Relaxed point defects in InTaRa2O6 (Fm-3m)

Each is one defect in a periodic cell, named by the atoms that it adds and removes. Nearby atoms may have rearranged, and its site needn't be the most stable one. Unless it was free, the lattice is the bulk crystal's, which may come from another functional.

One interstitial H atom (HIn4O24Ra8Ta4, net moment 1 μB), relaxed in r2SCAN with the lattice free:
41
Lattice="0 0 -8.4127 8.5624 -0.0458 0 0.0458 -8.4147 0" pbc="T T T"
O 4.377 -8.412 -6.428
O 8.573 -4.202 -6.41
Ra 2.141 -6.271 -6.289
Ra 6.451 -6.286 -6.301
Ra 2.132 -2.113 -6.298
Ra 6.432 -2.141 -6.308
O 8.539 -8.443 -6.194
O 4.265 -4.226 -6.23
O 2.06 -8.382 -4.226
In 4.329 -8.416 -4.226
O 6.557 -8.427 -4.226
Ta 8.581 -8.438 -4.226
O 8.584 -6.41 -4.226
O 4.282 -6.217 -4.226
O 2.259 -4.227 -4.226
Ta 4.281 -4.212 -4.226
O 6.298 -4.215 -4.226
In 8.567 -4.22 -4.226
O 4.262 -2.211 -4.226
O 8.569 -2.036 -4.226
O 8.539 -8.443 -2.259
Ra 2.141 -6.271 -2.164
Ra 6.451 -6.286 -2.152
O 4.265 -4.226 -2.223
Ra 2.132 -2.113 -2.154
Ra 6.432 -2.141 -2.145
O 4.377 -8.412 -2.025
O 8.573 -4.202 -2.043
O 6.387 -8.388 -0.02
In 8.464 -8.407 -0.02
H 1.872 -8.016 -0.02
O 4.205 -6.459 -0.02
O 8.41 -6.132 -0.02
O 2.017 -4.177 -0.02
In 4.291 -4.211 -0.02
O 6.499 -4.208 -0.02
Ta 8.55 -4.199 -0.02
O 8.472 -2.213 -0.02
O 4.427 -2.032 -0.02
O 2.455 -0.391 -0.02
Ta 4.431 -0.024 -0.02
